Relaxed structures from a DFT study of Cu on Pt's site at the coherent twin boundary on (111) in Pt (Fm-3m)

They can include metastable forms and reference structures, such as a clean host or a free molecule. Learned potentials proposed many of the starting structures, and made any amorphous part.

A guest at one site (CuPt191), relaxed in r2SCAN:
192
Lattice="8.3613 -4.8274 0 0 9.6548 0 0 0 36.4897" pbc="T T T"
Pt 5.574 -3.218 2.242
Pt 6.967 -0.804 2.241
Pt 6.969 4.023 2.241
Pt 0 6.437 2.242
Pt 2.787 6.436 2.241
Pt 1.394 -0.802 2.252
Pt 4.18 -0.802 2.252
Pt 0.003 1.608 2.252
Pt 2.787 1.609 2.269
Pt 5.571 1.608 2.252
Pt 1.396 4.021 2.252
Pt 4.179 4.021 2.252
Pt 2.787 -1.609 4.518
Pt 5.577 -1.61 4.519
Pt 1.395 0.805 4.55
Pt 4.18 0.805 4.55
Pt 6.969 0.803 4.519
Pt 0 3.218 4.518
Pt 2.787 3.217 4.55
Pt 5.575 3.218 4.518
Pt 8.359 3.218 4.519
Pt 1.394 5.634 4.519
Pt 4.18 5.634 4.519
Pt 6.966 5.63 4.519
Pt 4.184 -2.395 6.792
Pt 6.983 -2.426 6.792
Pt 2.787 0.022 6.834
Pt 5.59 -0.009 6.795
Pt 1.413 2.403 6.834
Pt 4.162 2.403 6.834
Pt 6.953 2.401 6.792
Pt 0.018 4.821 6.792
Pt 2.787 4.845 6.795
Pt 5.556 4.821 6.792
Pt 8.346 4.818 6.795
Pt 1.39 7.26 6.792
Pt 5.574 -3.218 9.085
Pt 1.404 -0.768 9.085
Pt 4.17 -0.768 9.085
Pt 6.979 -0.811 9.085
Pt 0.037 1.6 9.085
Cu 2.787 1.609 9.085
Pt 5.537 1.6 9.085
Pt 1.42 3.995 9.085
Pt 4.154 3.995 9.085
Pt 6.956 4.016 9.085
Pt 0 6.437 9.085
Pt 2.787 6.45 9.085
Pt 2.787 0.022 11.336
Pt 1.413 2.403 11.336
Pt 4.162 2.403 11.336
Pt 4.184 -2.395 11.379
Pt 6.983 -2.426 11.379
Pt 5.59 -0.009 11.376
Pt 6.953 2.401 11.379
Pt 0.018 4.821 11.379
Pt 2.787 4.845 11.376
Pt 5.556 4.821 11.379
Pt 8.346 4.818 11.376
Pt 1.39 7.26 11.379
Pt 1.395 0.805 13.621
Pt 4.18 0.805 13.621
Pt 2.787 3.217 13.621
Pt 2.787 -1.609 13.652
Pt 5.577 -1.61 13.651
Pt 6.969 0.803 13.651
Pt 0 3.218 13.652
Pt 5.575 3.218 13.652
Pt 8.359 3.218 13.651
Pt 1.394 5.634 13.651
Pt 4.18 5.634 13.651
Pt 6.966 5.63 13.651
Pt 5.574 -3.218 15.928
Pt 1.394 -0.802 15.919
Pt 4.18 -0.802 15.919
Pt 6.967 -0.804 15.93
Pt 0.003 1.608 15.919
Pt 2.787 1.609 15.901
Pt 5.571 1.608 15.919
Pt 1.396 4.021 15.919
Pt 4.179 4.021 15.919
Pt 6.969 4.023 15.93
Pt 0 6.437 15.928
Pt 2.787 6.436 15.93
Pt 4.181 -2.412 18.204
Pt 6.969 -2.415 18.204
Pt 2.787 0.001 18.193
Pt 5.575 -0.001 18.199
Pt 1.395 2.413 18.193
Pt 4.18 2.413 18.193
Pt 6.967 2.413 18.204
Pt 0.002 4.827 18.204
Pt 2.787 4.828 18.199
Pt 5.573 4.827 18.204
Pt 8.36 4.827 18.199
Pt 1.393 7.243 18.204
Pt 6.967 -4.024 20.481
Pt 2.787 -1.608 20.478
Pt 5.575 -1.609 20.481
Pt 1.393 0.804 20.471
Pt 4.181 0.804 20.471
Pt 6.968 0.804 20.481
Pt 0.001 3.218 20.478
Pt 2.787 3.218 20.471
Pt 5.573 3.218 20.478
Pt 1.394 5.633 20.481
Pt 4.18 5.633 20.481
Pt -0.001 8.046 20.481
Pt 2.787 1.609 22.749
Pt 5.574 -3.218 22.757
Pt 1.393 -0.803 22.753
Pt 4.181 -0.803 22.753
Pt 6.969 -0.805 22.756
Pt 0.001 1.608 22.753
Pt 5.573 1.608 22.753
Pt 1.395 4.023 22.753
Pt 4.179 4.023 22.753
Pt 6.967 4.022 22.756
Pt 0 6.437 22.757
Pt 2.787 6.438 22.756
Pt 4.181 -2.413 25.028
Pt 6.968 -2.414 25.028
Pt 0 0 25.027
Pt 2.787 0.001 25.025
Pt 5.574 0 25.027
Pt 1.394 2.413 25.025
Pt 4.18 2.413 25.025
Pt 6.967 2.413 25.028
Pt 0.001 4.827 25.028
Pt 2.787 4.827 25.027
Pt 5.574 4.827 25.028
Pt 1.393 7.242 25.028
Pt 6.968 -4.023 27.33
Pt 2.787 -1.609 27.33
Pt 5.574 -1.609 27.33
Pt 1.393 0.805 27.33
Pt 4.181 0.805 27.33
Pt 6.968 0.805 27.33
Pt 0 3.218 27.33
Pt 2.787 3.218 27.33
Pt 5.574 3.218 27.33
Pt 1.393 5.632 27.33
Pt 4.181 5.632 27.33
Pt 0 8.046 27.33
Pt 4.181 -2.413 29.632
Pt 6.968 -2.414 29.632
Pt 0 0 29.634
Pt 2.787 0.001 29.635
Pt 5.574 0 29.634
Pt 1.394 2.413 29.635
Pt 4.18 2.413 29.635
Pt 6.967 2.413 29.632
Pt 0.001 4.827 29.632
Pt 2.787 4.827 29.634
Pt 5.574 4.827 29.632
Pt 1.393 7.242 29.632
Pt 5.574 -3.218 31.903
Pt 1.393 -0.803 31.908
Pt 4.181 -0.803 31.908
Pt 6.969 -0.805 31.904
Pt 0.001 1.608 31.908
Pt 2.787 1.609 31.911
Pt 5.573 1.608 31.908
Pt 1.395 4.023 31.908
Pt 4.179 4.023 31.908
Pt 6.967 4.022 31.904
Pt 0 6.437 31.903
Pt 2.787 6.438 31.904
Pt 6.967 -4.024 34.18
Pt 2.787 -1.608 34.182
Pt 5.575 -1.609 34.18
Pt 1.393 0.804 34.189
Pt 4.181 0.804 34.189
Pt 6.968 0.804 34.18
Pt 0.001 3.218 34.182
Pt 2.787 3.218 34.189
Pt 5.573 3.218 34.182
Pt 1.394 5.633 34.18
Pt 4.18 5.633 34.18
Pt -0.001 8.046 34.18
Pt 4.181 -2.412 36.456
Pt 6.969 -2.415 36.456
Pt 2.787 0.001 36.468
Pt 5.575 -0.001 36.462
Pt 1.395 2.413 36.468
Pt 4.18 2.413 36.468
Pt 6.967 2.413 36.456
Pt 0.002 4.827 36.456
Pt 2.787 4.828 36.462
Pt 5.573 4.827 36.456
Pt 8.36 4.827 36.462
Pt 1.393 7.243 36.456

A guest at one site (CuPt191), relaxed in r2SCAN:
192
Lattice="8.3613 -4.8274 0 0 9.6548 0 0 0 36.4897" pbc="T T T"
Pt 5.572 -3.217 2.244
Pt 4.182 -0.806 2.246
Pt 6.968 -0.803 2.246
Pt 2.789 1.61 2.244
Pt 5.573 1.608 2.246
Pt 1.393 4.025 2.246
Pt 4.179 4.022 2.246
Pt 0 6.434 2.244
Pt 2.789 6.436 2.246
Pt 1.393 -0.804 2.272
Pt 0 1.608 2.272
Pt 6.968 4.023 2.272
Pt 2.801 -1.617 4.524
Pt 5.595 -1.618 4.523
Pt 4.162 0.791 4.523
Pt 6.965 0.827 4.523
Pt 0 3.234 4.524
Pt 2.766 3.209 4.523
Pt 5.56 3.21 4.524
Pt 4.199 5.618 4.523
Pt 1.396 5.655 4.523
Pt 6.99 -4.036 4.559
Pt 1.371 0.792 4.559
Pt 0 8.072 4.559
Pt 4.185 -2.416 6.781
Pt 6.988 -2.445 6.786
Cu 0 0 6.805
Pt 2.75 -0.002 6.786
Pt 5.574 0 6.778
Pt 1.373 2.383 6.786
Pt 4.176 2.411 6.781
Pt 6.984 2.447 6.786
Pt 0 4.833 6.781
Pt 2.787 4.827 6.778
Pt 5.611 4.825 6.786
Pt 1.377 7.274 6.786
Pt 5.562 -3.211 9.077
Pt 1.384 -0.799 9.051
Pt 4.168 -0.792 9.071
Pt 6.963 -0.822 9.071
Pt 0 1.598 9.051
Pt 2.799 1.616 9.077
Pt 5.592 1.614 9.071
Pt 1.398 4.006 9.071
Pt 4.193 4.036 9.071
Pt 6.978 4.028 9.051
Pt 0 6.423 9.077
Pt 2.77 6.441 9.071
Pt 4.176 -2.411 11.373
Pt 6.967 -2.418 11.376
Pt 0 0 11.358
Pt 2.784 0.003 11.376
Pt 5.574 0 11.374
Pt 1.395 2.41 11.376
Pt 4.185 2.416 11.373
Pt 6.972 2.415 11.376
Pt 0 4.822 11.373
Pt 2.787 4.827 11.374
Pt 5.577 4.83 11.376
Pt 1.39 7.242 11.376
Pt 6.969 -4.024 13.645
Pt 2.787 -1.609 13.647
Pt 5.573 -1.609 13.65
Pt 1.392 0.804 13.645
Pt 4.181 0.805 13.65
Pt 6.968 0.804 13.65
Pt 0 3.219 13.647
Pt 2.788 3.218 13.65
Pt 5.574 3.218 13.647
Pt 1.393 5.631 13.65
Pt 4.18 5.633 13.65
Pt 0 8.047 13.645
Pt 5.574 -3.218 15.925
Pt 1.394 -0.805 15.922
Pt 4.181 -0.805 15.925
Pt 6.968 -0.804 15.925
Pt 0 1.609 15.922
Pt 2.787 1.609 15.925
Pt 5.574 1.609 15.925
Pt 1.393 4.023 15.925
Pt 4.181 4.022 15.925
Pt 6.968 4.023 15.922
Pt 0 6.437 15.925
Pt 2.787 6.437 15.925
Pt 4.181 -2.414 18.203
Pt 6.968 -2.414 18.201
Pt 0 0 18.2
Pt 2.787 0 18.201
Pt 5.574 0 18.203
Pt 1.393 2.414 18.201
Pt 4.18 2.413 18.203
Pt 6.968 2.414 18.201
Pt 0 4.828 18.203
Pt 2.787 4.827 18.203
Pt 5.574 4.827 18.201
Pt 1.394 7.241 18.201
Pt 6.968 -4.023 20.479
Pt 2.787 -1.609 20.479
Pt 5.575 -1.609 20.48
Pt 1.393 0.804 20.479
Pt 4.18 0.804 20.48
Pt 6.968 0.805 20.48
Pt 0 3.218 20.479
Pt 2.787 3.218 20.48
Pt 5.574 3.218 20.479
Pt 1.394 5.632 20.48
Pt 4.181 5.632 20.48
Pt 0 8.046 20.479
Pt 5.574 -3.218 22.756
Pt 1.393 -0.805 22.756
Pt 4.18 -0.805 22.756
Pt 6.968 -0.805 22.756
Pt 0 1.609 22.756
Pt 2.787 1.609 22.756
Pt 5.574 1.609 22.756
Pt 1.394 4.023 22.756
Pt 4.181 4.023 22.756
Pt 6.968 4.023 22.756
Pt 0 6.437 22.756
Pt 2.787 6.437 22.756
Pt 4.18 -2.414 25.028
Pt 6.968 -2.414 25.029
Pt 0 0 25.03
Pt 2.787 0 25.029
Pt 5.574 0 25.028
Pt 1.393 2.413 25.029
Pt 4.181 2.414 25.028
Pt 6.968 2.414 25.029
Pt 0 4.827 25.028
Pt 2.787 4.827 25.028
Pt 5.575 4.827 25.029
Pt 1.393 7.242 25.029
Pt 6.967 -4.023 27.334
Pt 2.787 -1.609 27.332
Pt 5.574 -1.609 27.331
Pt 1.394 0.805 27.334
Pt 4.181 0.805 27.331
Pt 6.968 0.804 27.331
Pt 0 3.218 27.332
Pt 2.787 3.218 27.331
Pt 5.574 3.218 27.332
Pt 1.394 5.632 27.331
Pt 4.18 5.632 27.331
Pt 0 8.045 27.334
Pt 4.182 -2.415 29.633
Pt 6.969 -2.414 29.636
Pt 0 0 29.639
Pt 2.786 -0.001 29.636
Pt 5.574 0 29.632
Pt 1.392 2.414 29.636
Pt 4.179 2.413 29.633
Pt 6.967 2.415 29.636
Pt 0 4.829 29.633
Pt 2.787 4.827 29.632
Pt 5.575 4.826 29.636
Pt 1.394 7.242 29.636
Pt 5.575 -3.219 31.907
Pt 1.394 -0.805 31.913
Pt 4.181 -0.805 31.905
Pt 6.968 -0.804 31.905
Pt 0 1.609 31.913
Pt 2.786 1.609 31.907
Pt 5.574 1.609 31.905
Pt 1.393 4.023 31.905
Pt 4.18 4.022 31.905
Pt 6.967 4.023 31.913
Pt 0 6.437 31.907
Pt 2.788 6.437 31.905
Pt 6.969 -4.023 34.189
Pt 2.788 -1.61 34.185
Pt 5.576 -1.609 34.181
Pt 1.393 0.804 34.189
Pt 4.18 0.803 34.181
Pt 6.967 0.806 34.181
Pt 0 3.22 34.185
Pt 2.786 3.218 34.181
Pt 5.573 3.217 34.185
Pt 1.394 5.633 34.181
Pt 4.181 5.631 34.181
Pt 0 8.047 34.189
Pt 4.179 -2.413 36.455
Pt 6.969 -2.416 36.464
Pt 0 0 36.48
Pt 2.784 0 36.464
Pt 5.574 0 36.458
Pt 1.392 2.411 36.464
Pt 4.182 2.415 36.455
Pt 6.969 2.416 36.464
Pt 0 4.826 36.455
Pt 2.787 4.827 36.458
Pt 5.577 4.827 36.464
Pt 1.392 7.244 36.464

A guest at one site (CuPt191), relaxed in r2SCAN:
192
Lattice="8.3613 -4.8274 0 0 9.6548 0 0 0 36.4897" pbc="T T T"
Pt 4.193 -0.811 2.249
Pt 1.394 4.037 2.249
Pt 6.956 4.016 2.249
Pt 1.394 -0.782 2.278
Pt 6.986 -0.812 2.251
Pt 0.02 1.598 2.278
Pt 2.767 1.598 2.278
Pt 5.559 1.597 2.251
Pt 8.359 1.628 2.251
Pt 4.163 4.015 2.251
Pt 5.59 6.425 2.251
Pt 2.79 6.456 2.251
Pt 7.005 -4.022 4.513
Pt 2.768 -1.577 4.513
Pt 5.573 -1.609 4.514
Cu 1.394 0.805 4.51
Pt 4.144 0.805 4.513
Pt 6.968 0.805 4.515
Pt 0.018 3.186 4.513
Pt 2.769 3.186 4.513
Pt 5.575 3.219 4.514
Pt 1.394 5.631 4.514
Pt 4.181 5.632 4.515
Pt 0.019 8.078 4.513
Pt 0.022 0.013 6.742
Pt 2.765 0.013 6.742
Pt 1.394 2.388 6.742
Pt 6.955 -2.407 6.775
Pt 5.558 0.013 6.774
Pt 8.358 -0.021 6.774
Pt 4.193 2.421 6.775
Pt 6.987 2.422 6.774
Pt 2.79 4.807 6.774
Pt 5.591 4.84 6.774
Pt 1.394 7.227 6.775
Pt 4.161 7.249 6.774
Pt 1.394 -0.801 9.053
Pt 4.193 -0.812 9.082
Pt 6.974 -0.805 9.079
Pt 0.003 1.607 9.053
Pt 2.784 1.607 9.053
Pt 5.57 1.604 9.079
Pt 8.359 1.615 9.079
Pt 1.394 4.037 9.082
Pt 4.174 4.022 9.079
Pt 6.955 4.016 9.082
Pt 2.79 6.443 9.079
Pt 5.578 6.431 9.079
Pt 4.184 -2.415 11.383
Pt 6.973 -2.417 11.376
Pt 0.001 0 11.367
Pt 2.786 0 11.367
Pt 5.577 -0.002 11.383
Pt 1.394 2.413 11.367
Pt 4.176 2.411 11.376
Pt 6.965 2.413 11.383
Pt 0.001 4.831 11.383
Pt 2.786 4.831 11.383
Pt 5.572 4.825 11.383
Pt 1.394 7.247 11.376
Pt 6.969 -4.024 13.649
Pt 2.787 -1.608 13.649
Pt 1.394 0.805 13.642
Pt 4.179 0.804 13.649
Pt 0.001 3.218 13.649
Pt 2.786 3.218 13.649
Pt 0 8.047 13.649
Pt 5.576 -1.61 13.654
Pt 6.968 0.805 13.653
Pt 5.573 3.217 13.654
Pt 1.394 5.634 13.654
Pt 4.181 5.632 13.653
Pt 5.574 -3.218 15.927
Pt 1.394 -0.804 15.924
Pt 4.18 -0.804 15.926
Pt 6.968 -0.805 15.927
Pt 0 1.609 15.924
Pt 2.787 1.609 15.924
Pt 5.574 1.609 15.927
Pt 1.394 4.022 15.926
Pt 4.181 4.023 15.927
Pt 6.969 4.023 15.926
Pt 0 6.437 15.927
Pt 2.787 6.437 15.927
Pt 4.181 -2.414 18.204
Pt 6.968 -2.414 18.204
Pt 0 0 18.203
Pt 2.787 0 18.203
Pt 5.574 0 18.204
Pt 1.394 2.414 18.203
Pt 4.18 2.414 18.204
Pt 6.968 2.414 18.204
Pt 0 4.827 18.204
Pt 2.787 4.827 18.204
Pt 5.574 4.827 18.204
Pt 1.394 7.241 18.204
Pt 6.968 -4.023 20.482
Pt 2.787 -1.609 20.482
Pt 5.575 -1.609 20.482
Pt 1.394 0.805 20.481
Pt 4.181 0.804 20.482
Pt 6.968 0.805 20.482
Pt 0 3.218 20.482
Pt 2.787 3.218 20.482
Pt 5.574 3.218 20.482
Pt 1.394 5.632 20.482
Pt 4.181 5.632 20.482
Pt 0 8.046 20.482
Pt 5.574 -3.218 22.758
Pt 1.394 -0.804 22.758
Pt 4.181 -0.805 22.758
Pt 6.968 -0.805 22.758
Pt 0 1.609 22.758
Pt 2.787 1.609 22.758
Pt 5.574 1.609 22.758
Pt 1.394 4.023 22.758
Pt 4.18 4.023 22.758
Pt 6.968 4.023 22.758
Pt 0 6.437 22.758
Pt 2.787 6.437 22.758
Pt 4.181 -2.413 25.03
Pt 6.968 -2.414 25.031
Pt 0 0 25.031
Pt 2.787 0 25.031
Pt 5.574 0 25.03
Pt 1.394 2.413 25.031
Pt 4.18 2.413 25.031
Pt 6.968 2.414 25.03
Pt 0 4.827 25.03
Pt 2.787 4.827 25.03
Pt 5.574 4.827 25.03
Pt 1.394 7.242 25.031
Pt 6.968 -4.023 27.335
Pt 2.788 -1.609 27.335
Pt 5.575 -1.61 27.332
Pt 1.394 0.805 27.337
Pt 4.18 0.804 27.335
Pt 6.968 0.805 27.331
Pt 0.001 3.218 27.335
Pt 2.786 3.218 27.335
Pt 5.573 3.218 27.332
Pt 1.394 5.633 27.332
Pt 4.181 5.632 27.331
Pt 0 8.046 27.335
Pt 4.181 -2.414 29.635
Pt 6.968 -2.414 29.636
Pt 0 0 29.641
Pt 2.787 0 29.641
Pt 5.574 0 29.635
Pt 1.394 2.414 29.641
Pt 4.18 2.413 29.636
Pt 6.967 2.414 29.635
Pt 0 4.828 29.635
Pt 2.787 4.828 29.635
Pt 5.574 4.827 29.635
Pt 1.394 7.242 29.636
Pt 5.575 -3.219 31.907
Pt 1.394 -0.804 31.914
Pt 4.182 -0.805 31.911
Pt 6.969 -0.805 31.907
Pt 0.001 1.609 31.914
Pt 2.786 1.609 31.914
Pt 5.574 1.608 31.907
Pt 1.394 4.024 31.911
Pt 4.18 4.023 31.907
Pt 6.967 4.022 31.911
Pt -0.001 6.437 31.907
Pt 2.788 6.437 31.907
Pt 6.97 -4.023 34.187
Pt 2.786 -1.607 34.187
Pt 5.572 -1.608 34.18
Pt 1.394 0.805 34.2
Pt 4.178 0.804 34.187
Pt 6.968 0.805 34.183
Pt 0.001 3.216 34.187
Pt 2.786 3.216 34.187
Pt 5.576 3.219 34.18
Pt 1.394 5.63 34.18
Pt 4.181 5.632 34.183
Pt 0.001 8.048 34.187
Pt 4.181 -2.414 36.461
Pt 6.964 -2.411 36.457
Pt 0.001 0.001 36.483
Pt 2.786 0.001 36.483
Pt 5.575 0 36.461
Pt 1.394 2.413 36.483
Pt 4.185 2.416 36.457
Pt 6.967 2.413 36.461
Pt 0 4.828 36.461
Pt 2.787 4.828 36.461
Pt 5.573 4.827 36.461
Pt 1.394 7.237 36.457

A guest at one site (CuPt191), relaxed in r2SCAN:
192
Lattice="8.3613 -4.8274 0 0 9.6548 0 0 0 36.4897" pbc="T T T"
Pt 2.787 0.023 0.003
Pt 1.413 2.402 0.003
Pt 4.161 2.402 0.003
Pt 5.574 -3.218 2.239
Pt 1.412 -0.773 2.239
Pt 4.162 -0.773 2.239
Pt 6.967 -0.804 2.239
Pt 0.037 1.61 2.239
Cu 2.787 1.609 2.237
Pt 5.538 1.61 2.239
Pt 1.411 3.991 2.239
Pt 4.163 3.991 2.239
Pt 6.968 4.023 2.239
Pt 0 6.437 2.239
Pt 2.787 6.436 2.239
Pt 6.984 -4.01 4.502
Pt 5.555 -1.601 4.502
Pt 8.349 -1.602 4.503
Pt 1.414 0.817 4.472
Pt 4.16 0.817 4.472
Pt 6.951 0.817 4.502
Pt 2.787 3.194 4.472
Pt 5.587 3.226 4.503
Pt 1.391 5.611 4.502
Pt 4.183 5.611 4.502
Pt 2.787 8.031 4.503
Pt 0.019 8.054 4.502
Pt 6.966 -2.413 6.776
Pt 2.787 0.001 6.755
Pt 5.576 -0.001 6.78
Pt 8.36 0.001 6.776
Pt 1.394 2.413 6.755
Pt 4.18 2.413 6.755
Pt 6.969 2.415 6.776
Pt 2.787 4.83 6.78
Pt 5.576 4.828 6.776
Pt 8.359 4.826 6.78
Pt 1.394 7.239 6.776
Pt 4.18 7.239 6.776
Pt 5.574 -3.218 9.078
Pt 1.394 -0.802 9.075
Pt 4.18 -0.802 9.075
Pt 6.97 -0.806 9.082
Pt 0.002 1.608 9.075
Pt 2.787 1.609 9.062
Pt 5.572 1.608 9.075
Pt 1.395 4.022 9.075
Pt 4.179 4.022 9.075
Pt 6.965 4.021 9.082
Pt 0 6.437 9.078
Pt 2.787 6.439 9.082
Pt 4.181 -2.413 11.381
Pt 6.968 -2.414 11.381
Pt 0 0 11.381
Pt 2.787 0.001 11.376
Pt 5.574 0 11.381
Pt 1.394 2.413 11.376
Pt 4.18 2.413 11.376
Pt 6.967 2.413 11.381
Pt 0.001 4.827 11.381
Pt 2.787 4.827 11.381
Pt 5.574 4.827 11.381
Pt 1.394 7.242 11.381
Pt 6.968 -4.022 13.653
Pt 2.787 -1.609 13.653
Pt 5.573 -1.609 13.653
Pt 1.394 0.805 13.651
Pt 4.18 0.805 13.651
Pt 6.967 0.805 13.653
Pt 0 3.218 13.653
Pt 2.787 3.217 13.651
Pt 5.574 3.218 13.653
Pt 1.393 5.631 13.653
Pt 4.181 5.631 13.653
Pt 0.001 8.046 13.653
Pt 5.574 -3.218 15.928
Pt 1.394 -0.804 15.928
Pt 4.181 -0.804 15.928
Pt 6.968 -0.804 15.928
Pt 0 1.609 15.928
Pt 2.787 1.609 15.928
Pt 5.574 1.609 15.928
Pt 1.394 4.023 15.928
Pt 4.181 4.023 15.928
Pt 6.968 4.023 15.928
Pt 0 6.437 15.928
Pt 2.787 6.436 15.928
Pt 4.181 -2.414 18.206
Pt 6.968 -2.414 18.206
Pt 0 0 18.206
Pt 2.787 0 18.206
Pt 5.574 0 18.206
Pt 1.394 2.414 18.206
Pt 4.181 2.414 18.206
Pt 6.968 2.414 18.206
Pt 0 4.827 18.206
Pt 2.787 4.827 18.206
Pt 5.574 4.827 18.206
Pt 1.393 7.241 18.206
Pt 6.968 -4.023 20.483
Pt 2.787 -1.609 20.484
Pt 5.574 -1.609 20.483
Pt 1.394 0.805 20.484
Pt 4.181 0.805 20.484
Pt 6.968 0.804 20.483
Pt 0 3.218 20.484
Pt 2.787 3.218 20.484
Pt 5.574 3.218 20.484
Pt 1.394 5.632 20.483
Pt 4.181 5.632 20.483
Pt 0 8.046 20.483
Pt 5.574 -3.218 22.759
Pt 1.394 -0.804 22.76
Pt 4.181 -0.804 22.76
Pt 6.968 -0.805 22.759
Pt 0 1.609 22.76
Pt 2.787 1.609 22.761
Pt 5.574 1.609 22.76
Pt 1.394 4.023 22.76
Pt 4.18 4.023 22.76
Pt 6.968 4.023 22.759
Pt 0 6.437 22.759
Pt 2.787 6.437 22.759
Pt 4.18 -2.414 25.031
Pt 6.968 -2.413 25.031
Pt 0.001 0.001 25.033
Pt 2.787 0.001 25.035
Pt 5.573 0.001 25.033
Pt 1.394 2.413 25.035
Pt 4.18 2.413 25.035
Pt 6.968 2.414 25.031
Pt 0 4.827 25.031
Pt 2.787 4.826 25.033
Pt 5.575 4.827 25.031
Pt 1.394 7.241 25.031
Pt 6.968 -4.023 27.333
Pt 2.787 -1.609 27.335
Pt 5.574 -1.609 27.333
Pt 1.393 0.805 27.341
Pt 4.181 0.805 27.341
Pt 6.968 0.804 27.333
Pt 0 3.218 27.335
Pt 2.787 3.218 27.341
Pt 5.574 3.218 27.335
Pt 1.394 5.632 27.333
Pt 4.181 5.632 27.333
Pt 0 8.046 27.333
Pt 4.181 -2.412 29.636
Pt 6.969 -2.415 29.636
Pt 2.787 0.001 29.643
Pt 5.575 -0.001 29.64
Pt 1.394 2.413 29.643
Pt 4.18 2.413 29.643
Pt 6.967 2.412 29.636
Pt 0.001 4.827 29.636
Pt 2.787 4.829 29.64
Pt 5.573 4.827 29.636
Pt 8.36 4.827 29.64
Pt 1.393 7.242 29.636
Pt 5.574 -3.218 31.908
Pt 1.395 -0.802 31.913
Pt 4.179 -0.802 31.913
Pt 6.966 -0.804 31.905
Pt 0.003 1.609 31.913
Pt 2.787 1.609 31.927
Pt 5.571 1.609 31.913
Pt 1.395 4.02 31.913
Pt 4.179 4.02 31.913
Pt 6.969 4.024 31.905
Pt 0 6.437 31.908
Pt 2.787 6.435 31.905
Pt 6.967 -4.023 34.185
Pt 5.575 -1.61 34.185
Pt 8.358 -1.607 34.181
Pt 1.394 0.805 34.207
Pt 4.18 0.805 34.207
Pt 6.969 0.804 34.185
Pt 2.787 3.217 34.207
Pt 5.578 3.22 34.181
Pt 1.393 5.633 34.185
Pt 4.181 5.633 34.185
Pt -0.001 8.045 34.185
Pt 2.787 8.042 34.181
Pt 4.183 -2.394 36.464
Pt 6.983 -2.426 36.464
Pt 5.586 -0.007 36.462
Pt 6.952 2.402 36.464
Pt 0.018 4.82 36.464
Pt 2.787 4.841 36.462
Pt 5.556 4.82 36.464
Pt 8.349 4.82 36.462
Pt 1.391 7.26 36.464
